Relaxed surfaces of YScO3 (Pnma)

Miller indices refer to the conventional cell with roughly a = 5.8 Å, b = 8.0 Å, c = 5.5 Å. A slab's termination, or an adsorbate's site, needn't be the most stable one. Unless it was free, the lattice is the bulk crystal's, which may come from another functional.

A (302) slab (84 O, 28 Sc and 28 Y atoms), relaxed in r2SCAN:
140
Lattice="7.9112 0 0 0 19.8737 0 0 0 26.3195" pbc="T T F"
O 1.267 5.96 7.601
Sc 0.017 4.492 7.837
O 7.187 2.598 7.855
O 3.177 12.047 8.227
O 0.28 11.838 8.273
Y 1.891 13.962 8.289
O 5.741 0.093 8.389
O 6.178 5.164 8.355
Y 6.179 10.556 8.401
Sc 7.74 0.804 8.522
O 1.957 16.158 8.478
O 1.918 1.238 8.572
Sc 3.772 0.377 8.664
O 4.714 8.979 8.743
O 7.534 9.005 8.821
Y 1.852 10.451 8.952
Y 6.083 7.17 9.09
O 7.687 14.541 9.163
O 4.147 14.551 9.25
Sc 0.07 16.533 9.31
Sc 3.803 16.507 9.338
Y 2.24 6.171 9.432
O 0.186 18.637 9.452
Y 5.74 3.16 9.565
O 3.532 18.576 9.617
O 3.577 4.243 9.739
O 0.716 4.35 9.745
O 5.901 16.817 9.779
O 2.054 8.409 10.031
O 5.881 11.958 9.988
Sc 3.928 12.669 10.032
Sc 7.822 12.746 10.125
O 4.225 1.516 10.235
O 7.26 1.432 10.342
Y 2.097 2.647 10.296
O 1.907 13.35 10.346
Y 5.981 18.953 10.442
O 4.495 6.832 10.636
Sc 3.974 8.838 10.737
O 3.374 10.809 10.833
O 7.37 6.884 10.852
Sc 0.139 8.813 10.862
O 0.568 10.846 10.904
Y 1.758 18.599 11.058
Y 5.768 15.045 11.26
O 3.509 16.349 11.335
O 0.61 16.448 11.262
O 5.992 4.291 11.444
O 5.998 9.245 11.417
Sc 0.067 5.04 11.599
Sc 4.011 5.003 11.605
O 1.926 0.814 11.697
O 2.045 5.767 11.757
O 4.356 13.462 11.943
O 7.233 13.448 11.973
Y 2.053 14.786 12.055
Y 5.924 11.333 12.213
Sc 7.849 1.215 12.295
O 7.437 19.009 12.274
Sc 3.938 1.154 12.355
O 3.443 3.176 12.447
O 4.593 19.049 12.368
O 0.463 3.203 12.505
Y 2.046 10.791 12.647
Y 5.983 7.372 12.789
O 3.522 8.656 12.819
O 0.638 8.715 12.863
O 5.886 1.566 12.995
O 5.942 16.391 13.022
Sc 7.909 17.094 13.167
Sc 3.953 17.238 13.153
O 1.931 12.892 13.325
O 1.986 17.94 13.297
O 4.594 5.743 13.457
O 7.478 5.802 13.501
Y 2.028 7.086 13.53
Y 6.002 3.667 13.672
O 4.418 11.255 13.815
O 7.398 11.282 13.873
Sc 3.893 13.243 14.024
Sc 7.893 13.304 13.964
O 0.638 15.283 13.952
O 3.481 15.323 14.046
Y 1.968 3.124 14.107
O 3.277 1.01 14.347
Y 6.009 19.545 14.264
O 0.401 0.996 14.376
O 6 8.691 14.563
O 5.882 13.644 14.623
Sc 4.023 9.418 14.721
Sc 0.055 9.455 14.714
O 2.042 5.213 14.902
O 2.037 10.167 14.875
O 7.465 17.983 14.985
O 4.566 17.883 15.058
Y 1.812 19.287 15.059
Y 5.713 15.733 15.261
O 4.524 3.612 15.415
O 7.329 3.649 15.487
Sc 4.095 5.645 15.458
O 3.414 7.574 15.467
Sc 0.018 5.62 15.582
O 0.54 7.626 15.683
Y 2.025 15.379 15.878
O 5.862 1.108 15.973
Y 6.053 11.811 16.024
O 3.304 13.026 15.977
O 0.269 12.942 16.084
Sc 3.866 1.712 16.194
Sc 7.884 1.789 16.287
O 1.925 2.5 16.332
O 6.01 6.049 16.289
O 1.945 17.514 16.541
O 4.671 10.108 16.574
O 7.533 10.214 16.58
O 7.488 15.755 16.703
Y 1.784 11.297 16.754
Y 6.195 8.287 16.887
O 4.142 15.694 16.868
Sc 4.026 17.799 17.01
Sc 7.759 17.825 16.982
O 0.192 19.78 17.069
Y 2.127 7.288 17.23
O 3.732 19.79 17.156
Y 5.808 4.006 17.368
O 3.578 5.453 17.498
O 0.759 5.479 17.576
O 5.874 13.22 17.747
Sc 7.728 14.081 17.656
Sc 3.784 13.654 17.798
O 5.912 18.174 17.841
Y 2.224 3.902 17.918
O 1.785 14.365 17.931
Y 5.847 0.496 18.031
O 4.236 2.62 18.046
O 2.222 9.294 17.964
O 7.132 2.411 18.092
Sc 3.973 9.966 18.483
O 3.232 11.86 18.465
O 5.223 8.498 18.719

A (141) slab (72 O, 24 Sc and 24 Y atoms), relaxed in r2SCAN:
120
Lattice="7.8748 0 0 -0.8247 17.6056 0 0 0 27.4117" pbc="T T F"
O 6.708 14.748 7.735
O 5.682 7.621 8.736
Y 5.753 13.193 8.687
Y 1.566 13.054 8.886
O 0.133 9.012 8.992
O -0.303 12.068 9.011
O 3.781 0.407 9.123
Sc -0.695 15.858 9.227
Sc -0.228 7.039 9.318
O 1.337 15.26 9.273
O 2.707 11.272 9.394
O 3.774 13.905 9.444
Sc 3.22 16.057 9.42
Sc 3.971 7.067 9.525
O 7.683 1.835 9.594
O 5.262 16.485 9.741
O 1.898 7.072 9.825
O 7.185 5.242 9.997
Y 6.139 9.493 9.999
Y 1.946 1.226 10.146
Y 5.767 1.046 10.22
O 2.072 3.471 10.292
Y 1.784 9.457 10.284
O 5.454 11.646 10.541
O 6.77 14.301 10.532
Sc 0.05 3.561 10.729
O 4.035 8.687 10.683
O 4.178 5.582 10.783
Sc 3.584 12.283 10.972
O 0.084 17.014 10.957
Sc -0.539 12.255 11.119
Sc 3.843 3.594 11.224
O 6.981 7.739 11.219
O 1.46 12.994 11.172
O 3.055 16.118 11.442
O 5.893 3.176 11.465
O 0.106 10.368 11.497
O 3.583 1.588 11.618
Y 1.088 15.139 11.767
Y 5.207 15.337 11.816
Y 6.113 5.86 12.014
Y 2.12 6.117 11.978
O 6.113 0.204 12.246
O 0.568 2.022 12.398
O 3.208 10.878 12.414
O 0.292 4.987 12.51
O 1.781 8.228 12.533
O 4.235 13.496 12.622
Sc 3.761 8.869 12.809
Sc 0.261 0.036 12.861
Sc 4.138 0.074 12.905
Sc -0.253 8.829 12.873
O 3.144 4.207 12.964
O 7.142 12.555 13.136
O 4.288 6.9 13.22
O 6.948 15.618 13.181
O 5.692 9.534 13.324
Y 1.499 11.773 13.539
Y 6.459 2.523 13.586
O 1.37 17.564 13.616
Y 5.147 11.654 13.826
O 1.536 14.219 13.796
Y 2.232 2.404 13.872
O 5.914 4.644 14.088
O 7.318 7.277 14.192
O 3.834 16.165 14.231
O 4.464 1.622 14.276
O 0.587 9.971 14.448
Sc 3.984 5.349 14.538
Sc -0.407 14.104 14.507
Sc -0.03 5.309 14.603
Sc 3.471 14.141 14.55
O 7.371 0.681 14.789
O 1.95 5.949 14.879
O 3.439 9.19 14.902
O 0.523 3.299 14.998
O 3.163 12.155 15.014
O 5.493 13.974 15.166
Y 1.611 8.061 15.434
Y 5.493 8.317 15.398
Y 5.575 16.446 15.596
Y 1.818 16.644 15.645
O 0.148 12.589 15.794
O 3.625 3.809 15.914
O 5.713 11.002 15.947
O -0.149 15.665 15.97
O 2.271 1.184 16.24
O 4.625 6.439 16.193
Sc -0.111 10.583 16.188
Sc 4.27 1.923 16.293
Sc 0.147 1.894 16.439
O 2.823 14.769 16.455
O 7.428 8.595 16.629
O 7.571 5.49 16.729
Sc 3.681 10.617 16.683
O 6.152 2.532 16.871
O 4.012 17.482 16.88
Y 1.947 4.721 17.128
O 1.659 10.706 17.119
Y 5.839 13.132 17.192
Y 1.785 12.951 17.266
Y 5.467 4.684 17.413
O 4.421 8.935 17.415
O 1.833 7.105 17.587
O 5.519 15.298 17.671
O 3.923 12.342 17.818
Sc -0.24 7.11 17.887
O 7.832 0.273 17.968
O 1.024 2.906 18.018
Sc -0.314 15.726 17.992
Sc 3.959 7.139 18.094
O 1.569 16.523 18.139
Sc 3.601 15.925 18.184
O -0.05 13.77 18.289
O 4.034 2.11 18.401
O 3.598 5.166 18.42
Y 2.165 1.124 18.526
Y 5.853 0.985 18.724
O 5.924 6.556 18.675
O 4.073 17.035 19.677

A (112) slab (60 O, 20 Sc and 20 Y atoms), relaxed in r2SCAN with the first 35 atoms held:
100
Lattice="9.7579 0 0 -3.07 10.7319 0 0 0 26.4854" pbc="T T F"
O 7.003 2.45 11.201
Y 4.736 9.536 11.269
O 5.331 0.128 11.818
Sc 3.207 3.477 11.799
O 1.083 6.826 11.78
Sc 1.672 8.843 11.799
Y -1.392 8.15 12.328
O -0.589 4.505 12.397
Y -0.28 2.28 12.624
O 3.421 5.369 12.633
O -1.749 10.642 12.687
O 8.207 0.352 12.816
O 3.465 8.424 12.856
Sc 6.414 1.479 12.968
Sc 4.879 6.845 12.968
O 4.621 2.605 13.121
O 6.293 5.265 13.081
Y 3.35 0.678 13.313
O 1.749 3.047 13.25
O 6.337 8.321 13.304
O 0.589 9.185 13.54
Y 1.392 5.539 13.609
O 7.497 2.829 14.119
Sc 8.086 4.846 14.138
Sc 6.551 10.212 14.138
O -1.083 6.863 14.157
O 5.825 0.507 14.736
Y 5.022 4.153 14.667
O 0.077 1.372 14.972
O 4.665 6.645 15.026
Y 3.064 9.015 14.963
O 0.121 4.427 15.195
O 1.793 7.087 15.155
Sc 1.535 2.848 15.308
Sc 0 8.214 15.308
O -0.394 1.758 7.862
Y -1.322 5.726 7.923
O -1.845 7.854 7.919
O 5.198 8.581 7.936
O 1.63 10.104 8.101
Y 6.49 10.352 8.172
O 3.39 2.658 8.306
O 3.584 5.816 8.264
Sc 4.692 4.222 8.381
Sc 3.396 9.266 8.412
O 6.137 2.624 8.574
O 1.87 0.107 8.709
O 6.441 5.51 8.675
Y -0.025 8.776 8.722
O 0.436 6.546 8.861
Y 1.348 2.655 8.979
O 7.458 0.039 9.312
Sc 7.915 2.132 9.319
Sc 6.308 7.46 9.265
Y 4.653 1.23 9.404
O -1.021 4.13 9.416
O 2.852 8.487 10.119
Y 3.074 6.192 10.229
O 6.741 9.35 10.274
O 4.558 4.249 10.416
O 1.73 4.299 10.52
O 0.099 1.613 10.571
Sc 0.017 5.492 10.628
Sc 1.516 0.12 10.693
O -1.798 6.617 10.751
O -0.119 9.274 10.829
Y 6.692 4.637 10.893
O 5.09 7.145 10.933
O 2.978 1.561 11.032
Y 6.704 7.448 15.5
O -1.744 9.346 15.519
O 2.94 1.379 15.636
O 5.142 9.718 15.598
Y 7.756 1.506 15.828
O 2.992 4.328 15.75
O 6.988 5.223 15.906
O 1.018 9.583 16.523
O 5.444 2.857 16.597
Sc 4.894 0.821 16.664
Sc 3.363 6.249 16.659
O -0.555 7.197 17.044
Y -0.076 5.038 17.262
O 3.409 8.215 17.311
Y -1.052 10.608 17.28
O 6.698 0.33 17.485
O 8.184 3.002 17.529
Sc 6.529 4.423 17.629
Sc 4.961 9.539 17.55
O 1.177 3.002 17.691
Y 3.432 3.292 17.704
O 6.357 8.015 17.663
O 4.657 5.098 17.927
O 1.761 5.999 18.002
O 9.623 0.278 18.055
Y 1.305 8.14 18.137
O 3.6 1.197 18.212
Sc -0.281 2.086 18.568
Sc -1.815 7.462 18.598
O 7.962 5.454 18.751
O -0.578 8.98 18.979

A (131) slab (60 O, 20 Sc and 20 Y atoms), relaxed in r2SCAN with the first 40 atoms held:
100
Lattice="7.8748 0 0 3.3189 14.2032 0 0 0 27.3361" pbc="T T F"
O 5.688 10.55 11.516
O 6.1 1.219 11.722
Y 9.346 12.88 11.69
O 8.431 3.081 11.762
Y 5.262 12.751 11.776
O 3.22 5.271 12.03
O 4.287 7.954 11.968
Sc 4.144 1.141 12.419
Sc 8.081 1.141 12.419
O 8.386 11.214 12.807
O 7.319 8.531 12.87
O 2.187 1.063 13.116
Y 2.26 3.605 13.148
Y 6.344 3.734 13.061
O 3.175 13.404 13.075
O 5.918 5.936 13.321
O 3.484 10.37 13.374
Sc 3.937 6.61 13.514
Sc 7.875 6.61 13.514
O 4.391 2.85 13.654
O 1.956 7.284 13.707
Y 5.615 9.615 13.88
O 5.688 12.156 13.912
Y 9.405 9.486 13.966
O 8.018 14.019 13.952
O 7.364 2.006 14.22
O 8.431 4.688 14.158
Sc 3.731 12.079 14.609
Sc 7.669 12.079 14.609
O 4.654 7.948 14.998
O 3.588 5.266 15.06
Y 6.403 0.339 15.338
Y 2.613 0.468 15.252
O 7.319 10.138 15.266
O 9.65 12.001 15.306
O 2.187 2.67 15.511
O 7.627 7.104 15.564
Sc 4.144 3.344 15.704
Sc 8.081 3.344 15.704
O 3.979 13.787 15.844
O 2.98 11.785 7.744
O 3.786 0.97 8.587
Y 9.925 10.397 8.915
O 7.688 2.534 9.025
Y 5.747 10.302 9.084
O 5.505 12.491 9.133
Sc 3.485 13.097 9.078
Sc 7.381 13.291 9.198
O 3.884 9.355 9.383
Y 2.01 1.926 9.527
O 2.056 4.197 9.493
O 9.423 13.77 9.451
Y 5.754 1.758 9.646
O 7.938 11.181 9.563
O 4.13 6.345 9.732
O 6.864 8.601 9.84
Sc 8.012 4.221 10.183
Sc 3.9 4.476 10.314
O 0.937 0.268 10.59
O 3.084 11.735 10.577
O 5.96 4.28 10.656
O 3.694 2.472 10.875
Y 5.956 6.902 10.88
Y 2.332 7 10.87
O 9.632 9.163 11.076
O 8.149 6.113 11.174
O 7.213 13.617 11.177
Sc 7.696 9.813 11.327
Sc 3.693 9.829 11.424
O 6.115 4.047 15.78
O 4.336 10.681 15.964
Y 1.82 6.409 16.196
O 9.862 9.015 16.183
O 4.646 1.409 16.28
Y 5.754 6.169 16.285
O 6.926 12.941 16.385
Sc 4.018 8.779 16.665
O 8.781 4.64 17.145
Sc 7.863 8.826 17.089
O 7.7 1.905 17.157
O 3.749 6.861 17.384
Y 5.953 11.245 17.424
Y 9.938 11.494 17.41
O 5.838 8.954 17.493
O 9.602 13.645 17.583
O 3.922 3.896 17.698
Sc 3.801 14.117 17.828
Sc 4.378 0.318 17.975
O 2.308 0.761 18.041
O 8.076 10.631 18.04
O 8.606 7.239 18.066
Y 6.158 3.051 18.322
O 4.072 12.163 18.304
Y 1.912 2.98 18.412
O 6.07 5.444 18.498
Sc 3.983 5.533 18.816
Sc 8.214 5.492 18.977
O 4.942 1.601 19.23
O 7.935 3.503 19.465
O 2.277 5.042 19.575

A (102) slab (60 O, 20 Sc and 20 Y atoms), relaxed in r2SCAN:
100
Lattice="7.9112 0 0 0 12.6452 0 0 0 27.6591" pbc="T T F"
Sc 3.801 2.315 7.842
Y 6.017 9.342 8.045
O 5.634 1.951 8.067
O 7.558 10.908 8.427
O 4.693 10.979 8.415
O 3.505 3.962 8.694
O 5.925 5.502 8.869
Y 6.218 12.573 8.894
O 0.297 4.017 8.983
O 4.558 8.073 9.043
Sc 0.051 6.017 9.131
Sc 3.956 6.053 9.084
O 7.361 8.033 9.113
O 3.106 1.24 9.255
O 2.003 6.451 9.433
O 2.019 9.909 9.415
Y 1.774 12.068 9.414
O 0.256 1.02 9.454
Y 6.195 3.475 9.694
Sc 3.863 9.797 10.074
Y 1.817 3.165 10.203
Sc 0.205 9.632 10.151
O 5.996 9.815 10.716
O 5.89 0.345 10.981
O 4.238 6.032 11.038
O 7.622 6.036 11.103
Y 5.921 7.504 11.076
O 3.365 11.593 11.112
O 0.486 11.489 11.247
Sc 3.922 0.956 11.414
O 4.553 2.944 11.43
Sc 7.901 0.922 11.484
O 7.409 2.937 11.554
Y 2.036 6.885 11.61
O 1.949 1.494 11.845
O 3.46 8.728 11.813
O 1.974 4.581 11.894
O 0.651 8.698 11.894
Sc 3.984 4.618 12.541
Y 6.023 11.226 12.473
Sc 7.909 4.663 12.638
Y 2.032 10.572 12.694
O 5.981 7.833 13.291
O 7.367 0.628 13.429
O 4.371 0.746 13.371
O 5.929 4.659 13.364
Y 5.944 2.365 13.571
O 3.452 6.37 13.664
O 0.51 6.315 13.805
Sc 4 8.397 13.802
Sc 0.045 8.382 13.857
O 4.466 10.464 13.855
O 7.408 10.408 13.996
Y 1.988 1.768 14.089
O 3.412 3.505 14.23
O 0.415 3.388 14.288
O 1.973 12.12 14.295
O 2.025 8.946 14.368
Y 5.987 6.207 14.965
Sc 3.953 12.116 15.021
Sc 0.029 12.161 15.118
Y 2.068 5.553 15.186
O 5.904 2.64 15.814
O 4.607 8.081 15.765
O 7.416 8.051 15.846
O 5.93 12.198 15.765
Y 5.991 9.894 16.049
O 3.454 1.196 16.105
O 0.597 1.189 16.229
Sc 3.946 3.212 16.175
Sc 7.878 3.177 16.245
O 4.442 5.29 16.412
O 7.321 5.186 16.547
Y 1.965 9.275 16.583
O 0.282 10.747 16.621
O 3.666 10.742 16.556
O 1.934 3.788 16.678
O 2.041 6.964 16.943
Y 5.773 0.969 17.456
Sc 4.161 7.147 17.508
Sc 7.818 6.982 17.585
Y 2.24 0.658 17.965
O 4.211 3.114 18.205
Y 5.729 4.711 18.245
O 5.974 6.87 18.244
O 5.958 10.328 18.226
O 7.062 2.894 18.404
O 3.406 8.745 18.546
Sc 4.007 10.762 18.528
O 0.603 8.706 18.616
Sc 0.001 10.726 18.575
O 4.253 0.117 18.676
Y 2.263 4.206 18.765
O 1.97 11.277 18.791
O 7.46 0.172 18.965
O 0.737 5.799 19.244
O 3.603 5.871 19.232
O 1.679 2.182 19.592
Y 2.062 7.436 19.614
Sc 7.756 1.819 19.817
